Relaxed surfaces of K2Hg3Sn2 (R-3m)

Miller indices refer to the conventional cell with roughly a = 7.2 Å, c = 17.1 Å. A slab's termination, or an adsorbate's site, needn't be the most stable one. Unless it was free, the lattice is the bulk crystal's, which may come from another functional.

A (0001) slab (18 Hg, 12 K and 12 Sn atoms), relaxed in r2SCAN+rVV10 with the first 20 atoms held:
42
Lattice="6.9686 0 0 0 12.0699 0 0 0 32.583" pbc="T T F"
Sn 0 0 12.573
Sn 3.484 6.035 12.573
K 0 4.023 13.454
K 3.484 10.058 13.454
Sn 3.484 2.012 14.336
Sn 0 8.047 14.336
K 0 0 16.292
Hg 3.484 0 16.292
Hg 1.742 3.017 16.292
Hg 5.226 3.017 16.292
Hg 0 6.035 16.292
K 3.484 6.035 16.292
Hg 1.742 9.052 16.292
Hg 5.226 9.052 16.292
Sn 0 4.023 18.247
Sn 3.484 10.058 18.247
K 3.484 2.012 19.129
K 0 8.047 19.129
Sn 0 0 20.01
Sn 3.484 6.035 20.01
K 0 0.027 7.735
Sn 0 3.963 8.693
Sn 3.484 10.134 8.682
Hg 0 2.011 10.645
Hg 1.775 5.019 10.578
Hg 5.193 5.019 10.578
Hg 3.484 8.031 10.579
Hg 1.758 11.103 10.642
Hg 5.211 11.103 10.642
K 3.484 2.038 10.719
K 0 8.036 10.698
Hg 1.758 0.967 21.941
Hg 5.211 0.967 21.941
K 0 4.034 21.885
K 3.484 10.032 21.864
Hg 0 10.058 21.938
Hg 3.484 4.039 22.004
Hg 1.775 7.051 22.005
Hg 5.193 7.051 22.005
Sn 3.484 1.936 23.901
Sn 0 8.107 23.89
K 0 12.043 24.848

A (0001) slab (9 Hg, 6 K and 6 Sn atoms), relaxed in r2SCAN+rVV10 with the first 9 atoms held:
21
Lattice="6.9686 0 0 -3.4843 6.0349 0 0 0 31.7012" pbc="T T F"
Sn 0 0 12.573
K 0 4.023 13.454
Sn 3.484 2.012 14.336
K 0 0 16.292
Hg 3.484 0 16.292
Hg -1.742 3.017 16.292
Hg 1.742 3.017 16.292
Sn 0 4.023 18.247
K 3.484 2.012 19.129
K 0 0 7.779
Sn 0 4.023 8.612
Hg 0 2.022 10.61
Hg -1.733 5.024 10.61
Hg 1.733 5.024 10.61
K 3.484 2.012 10.807
Sn 0 0 19.871
Hg 1.696 0.979 21.863
Hg 5.273 0.979 21.863
Hg 3.484 4.077 21.863
K 0 4.023 23.075
Sn 3.484 2.012 23.731

A (11-20) slab (12 Hg, 8 K and 8 Sn atoms), relaxed in r2SCAN+rVV10 with the first 12 atoms held:
28
Lattice="6.9559 0 0 -0.0253 9.8461 0 0 0 29.4971" pbc="T T F"
K 0 0 13.006
Sn 3.034 2.151 13.006
K -0.013 4.923 13.006
Hg 3.465 4.923 13.006
Sn 3.897 7.695 13.006
Hg 5.211 2.462 14.749
Hg 1.72 7.385 14.749
Hg 0 0 16.491
K 3.478 0 16.491
Sn 0.432 2.772 16.491
K 3.465 4.923 16.491
Sn 6.499 7.074 16.491
K 3.244 5.076 9.322
Hg 6.65 4.74 9.451
Hg 0.088 9.789 9.604
K 3.568 0.038 9.69
Sn 5.901 7.319 10.336
Sn 1.075 2.473 10.394
Hg 5.305 2.481 11.343
Hg 1.617 7.432 11.348
Hg 5.108 2.509 18.149
Hg 1.815 7.404 18.154
Sn 4.541 7.396 19.104
Sn 2.436 2.396 19.161
K 0.077 4.961 19.807
Hg 3.578 4.866 19.893
Hg 3.159 9.663 20.046
K 6.735 0.153 20.175

A (10-11) slab (9 Hg, 6 K and 6 Sn atoms), relaxed in r2SCAN+rVV10 with the first 10 atoms held:
21
Lattice="6.9686 0 0 -3.4843 6.0204 0 0 0 31.3816" pbc="T T F"
Sn 0 0.499 12.225
K 0 4.004 13.468
Hg 3.484 4.004 13.468
Sn 3.484 1.489 14.711
Hg 1.742 2.996 16.312
Hg 5.226 2.996 16.312
K 3.484 6.006 16.312
Sn 0 4.502 17.913
Hg 0 1.987 19.156
K 3.484 1.987 19.156
K 3.484 5.862 7.895
Hg 0 5.256 8.129
Sn 0 2.645 10.003
Hg -1.864 4.644 10.766
Hg 1.864 4.644 10.766
K 3.484 1.538 10.897
Sn 3.484 5.607 20.734
Hg 1.669 1.572 21.935
Hg 5.3 1.572 21.935
K 0 4.637 22.057
Sn 3.484 3.506 22.861

A (11-23) slab (12 Hg, 8 K and 8 Sn atoms), relaxed in r2SCAN+rVV10 with the first 10 atoms held:
28
Lattice="6.9559 0 0 3.4906 11.5541 0 0 0 26.9754" pbc="T T F"
Sn 3.922 0.917 11.211
K 3.491 5.25 12.234
Hg 5.236 11.027 12.234
Sn 3.059 9.583 13.257
Hg 3.491 2.098 13.718
K 6.969 2.098 13.718
Hg 5.236 7.875 13.718
Sn 7.413 6.166 14.18
Hg 5.236 4.723 15.203
K 6.981 10.5 15.203
K 3.92 3.18 7.989
Hg 2.718 8.415 8.049
Hg 7.255 3.332 8.106
Hg 1.846 5.712 9.011
K 0.071 0.058 9.341
Sn 5.649 6.081 9.317
Hg 4.242 8.292 10.639
Hg 1.866 2.879 10.731
K 7.613 8.597 10.973
Sn 6.71 4.651 11.554
Sn 3.386 2.988 16.351
K 2.981 6.931 16.582
Sn 3.577 10.397 16.557
Hg 6.439 7.296 16.704
Hg 5.511 1.162 16.79
K 7.192 3.87 17.903
Hg 8.111 9.792 18.054
Sn 5.342 9.134 18.581
